Relaxed structures from a DFT study of NEt3 adsorbed on Ru(0001), with a full layer of H in fcc hollows

They can include metastable forms and reference structures, such as a clean host or a free molecule. Learned potentials proposed many of the starting structures, and made any amorphous part.

A slab (C6H31NRu64), relaxed in r2SCAN+rVV10 with the first 32 atoms held:
102
Lattice="10.788 0 0 -5.394 9.3427 0 0 0 28" pbc="T T F"
Ru 0 1.557 5
Ru 2.697 1.557 5
Ru 5.394 1.557 5
Ru 8.091 1.557 5
Ru -1.349 3.893 5
Ru 1.349 3.893 5
Ru 4.045 3.893 5
Ru 6.743 3.893 5
Ru -2.697 6.229 5
Ru 0 6.229 5
Ru 2.697 6.229 5
Ru 5.394 6.229 5
Ru -4.045 8.564 5
Ru -1.349 8.564 5
Ru 1.349 8.564 5
Ru 4.045 8.564 5
Ru 1.349 0.779 7.126
Ru 4.045 0.779 7.126
Ru 6.743 0.779 7.126
Ru 9.44 0.779 7.126
Ru 0 3.114 7.126
Ru 2.697 3.114 7.126
Ru 5.394 3.114 7.126
Ru 8.091 3.114 7.126
Ru -1.349 5.45 7.126
Ru 1.349 5.45 7.126
Ru 4.045 5.45 7.126
Ru 6.743 5.45 7.126
Ru -2.697 7.786 7.126
Ru 0 7.786 7.126
Ru 2.697 7.786 7.126
Ru 5.394 7.786 7.126
Ru 0.006 1.553 9.237
Ru 2.699 1.553 9.239
Ru 5.399 1.555 9.231
Ru 8.096 1.555 9.23
Ru -1.343 3.889 9.231
Ru 1.354 3.89 9.232
Ru 4.052 3.889 9.227
Ru 6.748 3.89 9.231
Ru -2.693 6.226 9.23
Ru 0.005 6.226 9.232
Ru 2.702 6.225 9.232
Ru 5.399 6.226 9.232
Ru -4.041 8.563 9.238
Ru -1.343 8.562 9.231
Ru 1.354 8.562 9.23
Ru 4.051 8.562 9.232
Ru 4.055 0.771 11.335
Ru 6.75 0.774 11.336
Ru 9.447 0.772 11.34
Ru 0.008 3.112 11.335
Ru 2.704 3.113 11.336
Ru 5.402 3.112 11.336
Ru 8.097 3.11 11.336
Ru -1.341 5.444 11.336
Ru 1.357 5.445 11.337
Ru 4.053 5.444 11.336
Ru 6.751 5.443 11.336
Ru -2.688 7.782 11.336
Ru 0.007 7.782 11.336
Ru 2.703 7.782 11.336
Ru 5.399 7.783 11.334
Ru 1.356 0.772 11.358
H 4.056 2.334 12.359
H 6.75 2.331 12.374
H 9.442 2.319 12.369
H 1.371 2.353 12.358
H -2.686 4.664 12.377
H 0.009 4.677 12.37
H 2.706 4.666 12.377
H 5.405 4.669 12.376
H -4.023 6.999 12.359
H -1.335 6.999 12.373
H 1.358 7.002 12.372
H 4.042 6.99 12.365
H -2.67 9.323 12.361
H 0.015 9.335 12.376
H 2.709 9.337 12.375
H 5.372 9.34 12.369
H 0.147 2.93 14.223
H 5.374 7.89 14.198
H 3.543 0.943 14.397
H -2.868 8.235 14.45
H 2.615 2.42 14.485
N 1.547 0.67 14.844
C 2.77 1.456 14.979
H 6.237 6.68 15.144
C 5.939 7.729 15.118
H 10.293 0.688 15.182
C -3.61 8.606 15.168
C 0.174 2.711 15.292
C 0.386 1.229 15.536
H -0.785 3.014 15.717
H 0.95 3.33 15.744
H 5.272 7.908 15.963
H -3.155 8.507 16.168
C 3.279 1.69 16.402
H 4.183 2.3 16.364
H 0.451 1.04 16.624
H 3.532 0.757 16.907
H 2.546 2.219 17.014

A slab (C6H31NRu64), relaxed in r2SCAN+rVV10 with the first 32 atoms held:
102
Lattice="10.788 0 0 -5.394 9.3427 0 0 0 28" pbc="T T F"
Ru 0 1.557 5
Ru 2.697 1.557 5
Ru 5.394 1.557 5
Ru 8.091 1.557 5
Ru -1.349 3.893 5
Ru 1.349 3.893 5
Ru 4.045 3.893 5
Ru 6.743 3.893 5
Ru -2.697 6.229 5
Ru 0 6.229 5
Ru 2.697 6.229 5
Ru 5.394 6.229 5
Ru -4.045 8.564 5
Ru -1.349 8.564 5
Ru 1.349 8.564 5
Ru 4.045 8.564 5
Ru 1.349 0.779 7.126
Ru 4.045 0.779 7.126
Ru 6.743 0.779 7.126
Ru 9.44 0.779 7.126
Ru 0 3.114 7.126
Ru 2.697 3.114 7.126
Ru 5.394 3.114 7.126
Ru 8.091 3.114 7.126
Ru -1.349 5.45 7.126
Ru 1.349 5.45 7.126
Ru 4.045 5.45 7.126
Ru 6.743 5.45 7.126
Ru -2.697 7.786 7.126
Ru 0 7.786 7.126
Ru 2.697 7.786 7.126
Ru 5.394 7.786 7.126
Ru 0.006 1.553 9.232
Ru 2.701 1.554 9.23
Ru 5.399 1.554 9.231
Ru 8.097 1.554 9.229
Ru -1.343 3.89 9.231
Ru 1.353 3.889 9.228
Ru 4.05 3.89 9.232
Ru 6.748 3.889 9.232
Ru -2.692 6.226 9.232
Ru 0.005 6.226 9.236
Ru 2.702 6.226 9.233
Ru 5.399 6.226 9.232
Ru -4.04 8.562 9.232
Ru -1.342 8.56 9.235
Ru 1.353 8.561 9.236
Ru 4.049 8.56 9.232
Ru 1.356 0.773 11.338
Ru 4.053 0.776 11.337
Ru 6.751 0.777 11.333
Ru 9.447 0.775 11.336
Ru 0.009 3.108 11.336
Ru 2.703 3.108 11.336
Ru 5.403 3.111 11.337
Ru 8.098 3.11 11.336
Ru -1.343 5.444 11.339
Ru 1.358 5.444 11.333
Ru 4.053 5.444 11.338
Ru 6.75 5.446 11.336
Ru -2.689 7.781 11.339
Ru 0.005 7.778 11.346
Ru 2.71 7.78 11.341
Ru 5.4 7.781 11.337
H 5.405 0.033 12.354
H 8.095 0.002 12.363
H -1.337 2.33 12.374
H 1.358 2.331 12.376
H 4.053 2.33 12.374
H 6.754 2.332 12.372
H -2.685 4.663 12.375
H 0.004 4.664 12.364
H 2.712 4.661 12.368
H 5.403 4.664 12.374
H -4.036 7.003 12.374
H -1.362 6.981 12.373
H 1.376 6.979 12.355
H 4.062 6.994 12.378
H -5.385 9.337 12.375
H -2.68 9.336 12.376
H 0.09 7.767 14.027
H 2.508 7.892 14.375
H 7.23 0.942 14.635
H 0.343 5.472 14.575
H 2.101 5.547 14.704
H -2.192 8.254 14.9
H -0.027 9.295 14.875
H 8.917 0.711 15.049
C -0.057 8.215 15.038
C 1.179 5.423 15.275
C 7.898 0.465 15.355
C 2.334 8.298 15.392
H -1.578 6.743 15.559
C -1.429 7.824 15.553
H 1.188 4.422 15.713
N 1.044 7.865 15.912
H 3.106 7.864 16.034
H 7.713 0.897 16.34
C 1.05 6.482 16.373
H -1.588 8.204 16.564
H 0.135 6.308 16.943
H 1.88 6.384 17.078

A slab (C6H31NRu64), relaxed in r2SCAN+rVV10 with the first 32 atoms held:
102
Lattice="10.788 0 0 -5.394 9.3427 0 0 0 28" pbc="T T F"
Ru 0 1.557 5
Ru 2.697 1.557 5
Ru 5.394 1.557 5
Ru 8.091 1.557 5
Ru -1.349 3.893 5
Ru 1.349 3.893 5
Ru 4.045 3.893 5
Ru 6.743 3.893 5
Ru -2.697 6.229 5
Ru 0 6.229 5
Ru 2.697 6.229 5
Ru 5.394 6.229 5
Ru -4.045 8.564 5
Ru -1.349 8.564 5
Ru 1.349 8.564 5
Ru 4.045 8.564 5
Ru 1.349 0.779 7.126
Ru 4.045 0.779 7.126
Ru 6.743 0.779 7.126
Ru 9.44 0.779 7.126
Ru 0 3.114 7.126
Ru 2.697 3.114 7.126
Ru 5.394 3.114 7.126
Ru 8.091 3.114 7.126
Ru -1.349 5.45 7.126
Ru 1.349 5.45 7.126
Ru 4.045 5.45 7.126
Ru 6.743 5.45 7.126
Ru -2.697 7.786 7.126
Ru 0 7.786 7.126
Ru 2.697 7.786 7.126
Ru 5.394 7.786 7.126
Ru 0.005 1.554 9.235
Ru 2.7 1.554 9.238
Ru 5.399 1.555 9.23
Ru 8.096 1.555 9.23
Ru -1.344 3.889 9.231
Ru 1.354 3.89 9.233
Ru 4.051 3.89 9.228
Ru 6.747 3.89 9.233
Ru -2.693 6.226 9.228
Ru 0.005 6.226 9.232
Ru 2.702 6.225 9.231
Ru 5.399 6.227 9.232
Ru -4.041 8.564 9.236
Ru -1.343 8.562 9.231
Ru 1.354 8.562 9.231
Ru 4.051 8.562 9.232
Ru 4.056 0.775 11.335
Ru 6.749 0.775 11.336
Ru 9.448 0.773 11.34
Ru 0.007 3.111 11.333
Ru 2.705 3.112 11.338
Ru 5.402 3.111 11.336
Ru 8.098 3.111 11.337
Ru -1.343 5.446 11.335
Ru 1.358 5.447 11.337
Ru 4.053 5.445 11.337
Ru 6.752 5.445 11.336
Ru -2.689 7.779 11.332
Ru 0.007 7.782 11.336
Ru 2.704 7.782 11.336
Ru 5.4 7.782 11.337
Ru 1.355 0.774 11.355
H -2.675 9.326 12.343
H 4.052 2.327 12.371
H 6.752 2.331 12.373
H 9.441 2.319 12.37
H 1.373 2.351 12.354
H -2.685 4.663 12.377
H 0.007 4.682 12.364
H 2.704 4.666 12.377
H 5.406 4.668 12.374
H -4.027 7.002 12.367
H -1.335 7.002 12.373
H 1.357 7.002 12.374
H 4.048 6.994 12.37
H 0.014 9.333 12.374
H 2.709 9.338 12.374
H 5.374 9.34 12.369
H 0.098 2.962 14.207
H 5.544 7.944 14.236
H 3.608 0.497 14.443
H 2.636 2.561 14.466
H -2.747 8.381 14.522
N 1.614 0.813 14.87
C 2.819 -0.001 15.016
C 0.668 3.122 15.125
H 0.992 4.164 15.136
H -0.426 0.852 15.215
C 1.884 2.216 15.185
C 5.58 8.152 15.307
C 0.44 0.284 15.563
H 6.342 7.509 15.75
H 4.617 7.87 15.734
H -0.003 2.97 15.972
H 2.34 2.312 16.185
H -1.182 8.485 16.413
C -2.084 9.098 16.444
H 0.513 0.463 16.652
H 3.559 0.684 16.958
H -2.826 8.568 17.044

A slab (C6H31NRu64), relaxed in r2SCAN+rVV10 with the first 32 atoms held:
102
Lattice="10.788 0 0 -5.394 9.3427 0 0 0 28" pbc="T T F"
Ru 0 1.557 5
Ru 2.697 1.557 5
Ru 5.394 1.557 5
Ru 8.091 1.557 5
Ru -1.349 3.893 5
Ru 1.349 3.893 5
Ru 4.045 3.893 5
Ru 6.743 3.893 5
Ru -2.697 6.229 5
Ru 0 6.229 5
Ru 2.697 6.229 5
Ru 5.394 6.229 5
Ru -4.045 8.564 5
Ru -1.349 8.564 5
Ru 1.349 8.564 5
Ru 4.045 8.564 5
Ru 1.349 0.779 7.126
Ru 4.045 0.779 7.126
Ru 6.743 0.779 7.126
Ru 9.44 0.779 7.126
Ru 0 3.114 7.126
Ru 2.697 3.114 7.126
Ru 5.394 3.114 7.126
Ru 8.091 3.114 7.126
Ru -1.349 5.45 7.126
Ru 1.349 5.45 7.126
Ru 4.045 5.45 7.126
Ru 6.743 5.45 7.126
Ru -2.697 7.786 7.126
Ru 0 7.786 7.126
Ru 2.697 7.786 7.126
Ru 5.394 7.786 7.126
Ru 0.007 1.554 9.237
Ru 2.7 1.553 9.238
Ru 5.398 1.555 9.233
Ru 8.095 1.556 9.228
Ru -1.343 3.889 9.233
Ru 1.353 3.89 9.232
Ru 4.052 3.89 9.227
Ru 6.747 3.89 9.231
Ru -2.693 6.225 9.227
Ru 0.005 6.226 9.231
Ru 2.702 6.225 9.231
Ru 5.4 6.227 9.232
Ru -4.041 8.564 9.238
Ru -1.343 8.562 9.232
Ru 1.354 8.562 9.231
Ru 4.051 8.561 9.232
Ru 4.053 0.773 11.334
Ru 6.75 0.775 11.335
Ru 9.447 0.774 11.338
Ru 0.009 3.111 11.334
Ru 2.704 3.111 11.338
Ru 5.402 3.113 11.337
Ru 8.097 3.109 11.336
Ru -1.342 5.446 11.335
Ru 1.357 5.447 11.336
Ru 4.053 5.445 11.336
Ru 6.752 5.445 11.336
Ru -2.688 7.782 11.337
Ru 0.007 7.781 11.336
Ru 2.704 7.782 11.336
Ru 5.4 7.782 11.334
Ru 1.356 0.774 11.357
H 10.768 0.003 12.365
H 4.048 2.348 12.364
H 6.748 2.33 12.375
H 9.437 2.315 12.365
H 1.382 2.352 12.365
H -2.684 4.662 12.376
H 0.008 4.684 12.365
H 2.704 4.663 12.376
H 5.407 4.67 12.376
H -4.018 6.999 12.364
H -1.339 7.005 12.375
H 1.358 7.001 12.373
H 4.042 6.991 12.366
H -2.682 9.307 12.365
H 0.027 9.33 12.366
H 2.71 9.336 12.375
H 3.966 0.717 14.14
H 0.103 3.058 14.14
H 5.404 7.89 14.141
H 10.074 0.736 14.85
H 2.364 2.59 14.842
H -2.963 8.34 14.848
N 1.36 0.775 14.947
C 3.845 1.08 15.162
C -0.146 2.775 15.165
C 5.776 7.814 15.164
H 4.585 1.867 15.321
H -1.196 3.022 15.329
H 6.086 6.78 15.325
C 0.06 1.287 15.39
C 2.454 1.646 15.386
C -3.826 8.735 15.389
H 4.078 0.259 15.841
H 0.453 3.387 15.84
H 4.947 8.024 15.841
H -0.082 1.067 16.466
H 2.335 1.883 16.462
H -3.563 8.722 16.466

A slab (C6H31NRu64), relaxed in rev-vdW-DF2 with the first 32 atoms held:
102
Lattice="10.8452 0 0 -5.4226 9.3922 0 0 0 28.1484" pbc="T T F"
Ru 0 1.565 5.027
Ru 2.711 1.565 5.027
Ru 5.423 1.565 5.027
Ru 8.134 1.565 5.027
Ru -1.356 3.914 5.027
Ru 1.356 3.914 5.027
Ru 4.066 3.914 5.027
Ru 6.779 3.914 5.027
Ru -2.711 6.262 5.027
Ru 0 6.262 5.027
Ru 2.711 6.262 5.027
Ru 5.423 6.262 5.027
Ru -4.066 8.609 5.027
Ru -1.356 8.609 5.027
Ru 1.356 8.609 5.027
Ru 4.066 8.609 5.027
Ru 1.356 0.783 7.164
Ru 4.066 0.783 7.164
Ru 6.779 0.783 7.164
Ru 9.49 0.783 7.164
Ru 0 3.131 7.164
Ru 2.711 3.131 7.164
Ru 5.423 3.131 7.164
Ru 8.134 3.131 7.164
Ru -1.356 5.479 7.164
Ru 1.356 5.479 7.164
Ru 4.066 5.479 7.164
Ru 6.779 5.479 7.164
Ru -2.711 7.827 7.164
Ru 0 7.827 7.164
Ru 2.711 7.827 7.164
Ru 5.423 7.827 7.164
Ru 0.005 1.562 9.284
Ru 2.714 1.561 9.285
Ru 5.427 1.563 9.28
Ru 8.138 1.563 9.279
Ru -1.351 3.91 9.28
Ru 1.361 3.911 9.28
Ru 4.073 3.91 9.277
Ru 6.783 3.911 9.279
Ru -2.707 6.259 9.279
Ru 0.004 6.259 9.28
Ru 2.716 6.258 9.28
Ru 5.428 6.259 9.28
Ru -4.062 8.609 9.284
Ru -1.35 8.607 9.279
Ru 1.361 8.608 9.28
Ru 4.072 8.607 9.28
Ru 1.362 0.777 11.414
Ru 4.075 0.776 11.394
Ru 6.785 0.779 11.395
Ru 9.496 0.777 11.397
Ru 0.007 3.129 11.393
Ru 2.717 3.13 11.394
Ru 5.43 3.129 11.395
Ru 8.139 3.127 11.395
Ru -1.349 5.474 11.395
Ru 1.363 5.475 11.396
Ru 4.074 5.474 11.395
Ru 6.786 5.473 11.395
Ru -2.704 7.824 11.395
Ru 0.006 7.824 11.395
Ru 2.717 7.823 11.395
Ru 5.426 7.824 11.392
H 10.83 -0.001 12.438
H 4.076 2.347 12.427
H 6.785 2.344 12.442
H 9.493 2.334 12.436
H 1.374 2.36 12.429
H -2.701 4.69 12.444
H 0.008 4.699 12.438
H 2.72 4.691 12.444
H 5.432 4.693 12.444
H -4.048 7.039 12.43
H -1.346 7.038 12.441
H 1.364 7.04 12.44
H 4.067 7.031 12.436
H -2.692 9.376 12.433
H 0.012 9.386 12.443
H 2.722 9.388 12.443
H 0.104 2.967 14.318
H 5.408 7.986 14.309
H 3.539 0.98 14.48
H 2.615 2.475 14.571
H -2.889 8.336 14.608
N 1.546 0.727 14.995
C 2.78 1.511 15.08
C 5.957 7.829 15.249
H 6.257 6.771 15.287
C -3.647 8.708 15.321
H 10.347 0.748 15.376
C 0.168 2.786 15.4
C 0.395 1.308 15.692
H -0.785 3.102 15.849
H 0.959 3.43 15.809
H 5.266 8.01 16.085
H -3.202 8.604 16.336
H 4.256 2.365 16.409
C 3.336 1.767 16.487
H 0.484 1.157 16.794
H 3.59 0.833 17.008
H 2.626 2.325 17.114

A slab (C6H31NRu64), relaxed in vdW-DF2 with the first 32 atoms held:
102
Lattice="11.1785 0 0 -5.5893 9.6809 0 0 0 29.0136" pbc="T T F"
Ru 0 1.613 5.181
Ru 2.795 1.613 5.181
Ru 5.589 1.613 5.181
Ru 8.384 1.613 5.181
Ru -1.398 4.034 5.181
Ru 1.398 4.034 5.181
Ru 4.191 4.034 5.181
Ru 6.987 4.034 5.181
Ru -2.795 6.455 5.181
Ru 0 6.455 5.181
Ru 2.795 6.455 5.181
Ru 5.589 6.455 5.181
Ru -4.191 8.874 5.181
Ru -1.398 8.874 5.181
Ru 1.398 8.874 5.181
Ru 4.191 8.874 5.181
Ru 1.398 0.807 7.384
Ru 4.191 0.807 7.384
Ru 6.987 0.807 7.384
Ru 9.782 0.807 7.384
Ru 0 3.227 7.384
Ru 2.795 3.227 7.384
Ru 5.589 3.227 7.384
Ru 8.384 3.227 7.384
Ru -1.398 5.647 7.384
Ru 1.398 5.647 7.384
Ru 4.191 5.647 7.384
Ru 6.987 5.647 7.384
Ru -2.795 8.068 7.384
Ru 0 8.068 7.384
Ru 2.795 8.068 7.384
Ru 5.589 8.068 7.384
Ru 0.006 1.61 9.568
Ru 2.798 1.609 9.569
Ru 5.595 1.611 9.565
Ru 8.389 1.611 9.565
Ru -1.392 4.03 9.565
Ru 1.403 4.031 9.565
Ru 4.199 4.031 9.563
Ru 6.992 4.031 9.565
Ru -2.789 6.451 9.564
Ru 0.005 6.451 9.566
Ru 2.8 6.451 9.566
Ru 5.595 6.451 9.565
Ru -4.186 8.873 9.568
Ru -1.391 8.871 9.565
Ru 1.403 8.872 9.566
Ru 4.198 8.871 9.565
Ru 4.2 0.8 11.743
Ru 6.994 0.803 11.747
Ru 9.787 0.802 11.748
Ru 0.007 3.225 11.743
Ru 2.8 3.226 11.744
Ru 5.596 3.225 11.746
Ru 8.39 3.224 11.746
Ru -1.391 5.643 11.747
Ru 1.404 5.643 11.747
Ru 4.199 5.643 11.748
Ru 6.994 5.642 11.746
Ru -2.787 8.064 11.745
Ru 0.005 8.065 11.746
Ru 2.801 8.064 11.747
Ru 5.593 8.065 11.742
Ru 1.404 0.802 11.759
H 1.41 2.431 12.758
H 4.198 2.419 12.757
H 6.991 2.417 12.771
H 9.785 2.411 12.766
H -2.787 4.836 12.772
H 0.006 4.841 12.77
H 2.801 4.837 12.773
H 5.596 4.838 12.773
H -4.177 7.257 12.76
H -1.392 7.257 12.771
H 1.403 7.257 12.768
H 4.195 7.252 12.768
H -2.779 9.666 12.764
H 0.009 9.677 12.772
H 2.802 9.678 12.772
H 5.577 9.679 12.765
H 5.796 8.299 14.843
H 0.036 2.923 14.886
H 3.633 1.085 14.976
H 2.698 2.56 15.088
H -2.865 8.724 15.268
N 1.665 0.804 15.594
C 2.907 1.616 15.597
H 6.634 7.097 15.831
C 6.301 8.138 15.796
C -3.659 9.065 15.94
C 0.201 2.841 15.961
H -0.344 0.775 16.155
H 0.988 3.544 16.241
C 0.533 1.392 16.353
H -0.715 3.149 16.469
H 5.576 8.28 16.6
H 4.454 2.502 16.829
C 3.546 1.913 16.976
H -3.268 8.973 16.969
H 0.718 1.337 17.442
H 3.823 0.998 17.503
H 2.876 2.488 17.62

A slab (C6H31NRu64), relaxed in rev-vdW-DF2 with the first 32 atoms held:
102
Lattice="10.8452 0 0 -5.4226 9.3922 0 0 0 28.1484" pbc="T T F"
Ru 0 1.565 5.027
Ru 2.711 1.565 5.027
Ru 5.423 1.565 5.027
Ru 8.134 1.565 5.027
Ru -1.356 3.914 5.027
Ru 1.356 3.914 5.027
Ru 4.066 3.914 5.027
Ru 6.779 3.914 5.027
Ru -2.711 6.262 5.027
Ru 0 6.262 5.027
Ru 2.711 6.262 5.027
Ru 5.423 6.262 5.027
Ru -4.066 8.609 5.027
Ru -1.356 8.609 5.027
Ru 1.356 8.609 5.027
Ru 4.066 8.609 5.027
Ru 1.356 0.783 7.164
Ru 4.066 0.783 7.164
Ru 6.779 0.783 7.164
Ru 9.49 0.783 7.164
Ru 0 3.131 7.164
Ru 2.711 3.131 7.164
Ru 5.423 3.131 7.164
Ru 8.134 3.131 7.164
Ru -1.356 5.479 7.164
Ru 1.356 5.479 7.164
Ru 4.066 5.479 7.164
Ru 6.779 5.479 7.164
Ru -2.711 7.827 7.164
Ru 0 7.827 7.164
Ru 2.711 7.827 7.164
Ru 5.423 7.827 7.164
Ru 0.005 1.562 9.273
Ru 2.718 1.562 9.278
Ru 5.428 1.562 9.282
Ru 8.137 1.562 9.277
Ru -1.35 3.91 9.284
Ru 1.361 3.914 9.278
Ru 4.071 3.908 9.283
Ru 6.782 3.91 9.286
Ru -2.705 6.26 9.287
Ru 0.003 6.261 9.283
Ru 2.716 6.259 9.284
Ru 5.427 6.259 9.284
Ru -4.059 8.608 9.283
Ru -1.35 8.605 9.283
Ru 1.361 8.607 9.28
Ru 4.072 8.606 9.277
Ru 1.369 0.802 11.365
Ru 4.06 0.787 11.4
Ru 6.778 0.777 11.399
Ru 9.513 0.789 11.409
Ru 0.033 3.123 11.368
Ru 2.697 3.116 11.371
Ru 5.426 3.131 11.4
Ru 8.137 3.138 11.387
Ru -1.35 5.472 11.4
Ru 1.364 5.457 11.402
Ru 4.076 5.469 11.398
Ru 6.783 5.476 11.4
Ru -2.706 7.82 11.403
Ru 0.008 7.825 11.401
Ru 2.715 7.818 11.392
Ru 5.436 7.815 11.395
H -0.004 0.01 12.431
H 2.719 0.014 12.441
H 5.434 0.002 12.447
H 8.159 0.015 12.432
H -1.319 2.328 12.424
H 4.055 2.337 12.442
H 6.776 2.331 12.434
H -2.699 4.691 12.447
H 0.029 4.668 12.449
H 2.706 4.678 12.446
H -1.341 7.04 12.449
H 1.37 7.037 12.441
H 4.081 7.033 12.428
H 5.427 4.683 12.455
H -4.062 7.048 12.457
H 9.634 1.022 13.907
H 1.431 1.419 14.044
H 8.062 3.2 14.246
H 3.119 7.97 14.288
H -0.423 2.981 14.789
H 5.507 8.769 14.776
H 7.587 0.756 14.862
N 9.662 1.035 14.97
C 1.276 1.696 15.099
H 1.903 2.581 15.284
C 7.895 2.851 15.276
C 3.563 7.988 15.294
C 8.269 1.39 15.445
C -0.167 2.082 15.367
C 4.652 9.04 15.411
H 6.817 2.949 15.471
H 4.026 7.003 15.452
H 1.635 0.881 15.742
H 8.429 3.513 15.97
H 2.765 8.114 16.038
H -0.342 2.287 16.436
H 8.219 1.083 16.502
H 5.003 9.141 16.451

A slab (C6H31NRu64), relaxed in vdW-DF2 with the first 32 atoms held:
102
Lattice="11.1785 0 0 -5.5893 9.6809 0 0 0 29.0136" pbc="T T F"
Ru 0 1.613 5.181
Ru 2.795 1.613 5.181
Ru 5.589 1.613 5.181
Ru 8.384 1.613 5.181
Ru -1.398 4.034 5.181
Ru 1.398 4.034 5.181
Ru 4.191 4.034 5.181
Ru 6.987 4.034 5.181
Ru -2.795 6.455 5.181
Ru 0 6.455 5.181
Ru 2.795 6.455 5.181
Ru 5.589 6.455 5.181
Ru -4.191 8.874 5.181
Ru -1.398 8.874 5.181
Ru 1.398 8.874 5.181
Ru 4.191 8.874 5.181
Ru 1.398 0.807 7.384
Ru 4.191 0.807 7.384
Ru 6.987 0.807 7.384
Ru 9.782 0.807 7.384
Ru 0 3.227 7.384
Ru 2.795 3.227 7.384
Ru 5.589 3.227 7.384
Ru 8.384 3.227 7.384
Ru -1.398 5.647 7.384
Ru 1.398 5.647 7.384
Ru 4.191 5.647 7.384
Ru 6.987 5.647 7.384
Ru -2.795 8.068 7.384
Ru 0 8.068 7.384
Ru 2.795 8.068 7.384
Ru 5.589 8.068 7.384
Ru 0.005 1.609 9.556
Ru 2.803 1.609 9.563
Ru 5.595 1.609 9.568
Ru 8.387 1.61 9.561
Ru -1.391 4.032 9.57
Ru 1.404 4.035 9.561
Ru 4.196 4.028 9.57
Ru 6.99 4.031 9.571
Ru -2.788 6.453 9.574
Ru 0.003 6.453 9.569
Ru 2.8 6.451 9.569
Ru 5.593 6.452 9.571
Ru -4.184 8.873 9.569
Ru -1.391 8.87 9.569
Ru 1.402 8.872 9.566
Ru 4.198 8.87 9.561
Ru 1.409 0.836 11.712
Ru 0.041 3.215 11.713
Ru 2.771 3.208 11.719
Ru 8.383 3.235 11.734
Ru 2.798 8.059 11.74
Ru 5.6 8.055 11.748
Ru 4.182 0.813 11.753
Ru 6.985 0.802 11.751
Ru 9.808 0.815 11.758
Ru 5.595 3.228 11.752
Ru -1.394 5.643 11.752
Ru 1.405 5.622 11.754
Ru 4.202 5.641 11.752
Ru 6.991 5.645 11.752
Ru -2.788 8.06 11.755
Ru 0.006 8.066 11.754
H -0.006 0.017 12.77
H 2.792 0.02 12.772
H 5.598 0.003 12.78
H 8.407 0.018 12.762
H -1.359 2.397 12.759
H 4.175 2.415 12.771
H 6.985 2.402 12.771
H -2.784 4.834 12.781
H 0.025 4.809 12.779
H 2.787 4.821 12.776
H 5.59 4.829 12.787
H -4.19 7.267 12.789
H -1.383 7.259 12.785
H 1.41 7.254 12.771
H 4.199 7.255 12.768
H 9.871 1.163 14.393
H 1.355 1.607 14.546
H 8.224 3.333 14.714
H 3.25 8.332 14.746
H 7.804 0.873 15.321
H -0.543 3.142 15.279
H 5.602 9.204 15.276
N 9.889 1.175 15.438
C 1.19 1.891 15.586
C 8.056 2.982 15.732
H 1.791 2.785 15.771
C 3.667 8.365 15.751
C 8.46 1.515 15.907
C -0.272 2.255 15.85
H 6.983 3.053 15.921
H 4.148 7.401 15.931
C 4.738 9.45 15.892
H 1.554 1.096 16.237
H 8.569 3.644 16.429
H 2.857 8.48 16.473
H -0.453 2.445 16.911
H 5.059 9.559 16.93
H 8.411 1.214 16.955
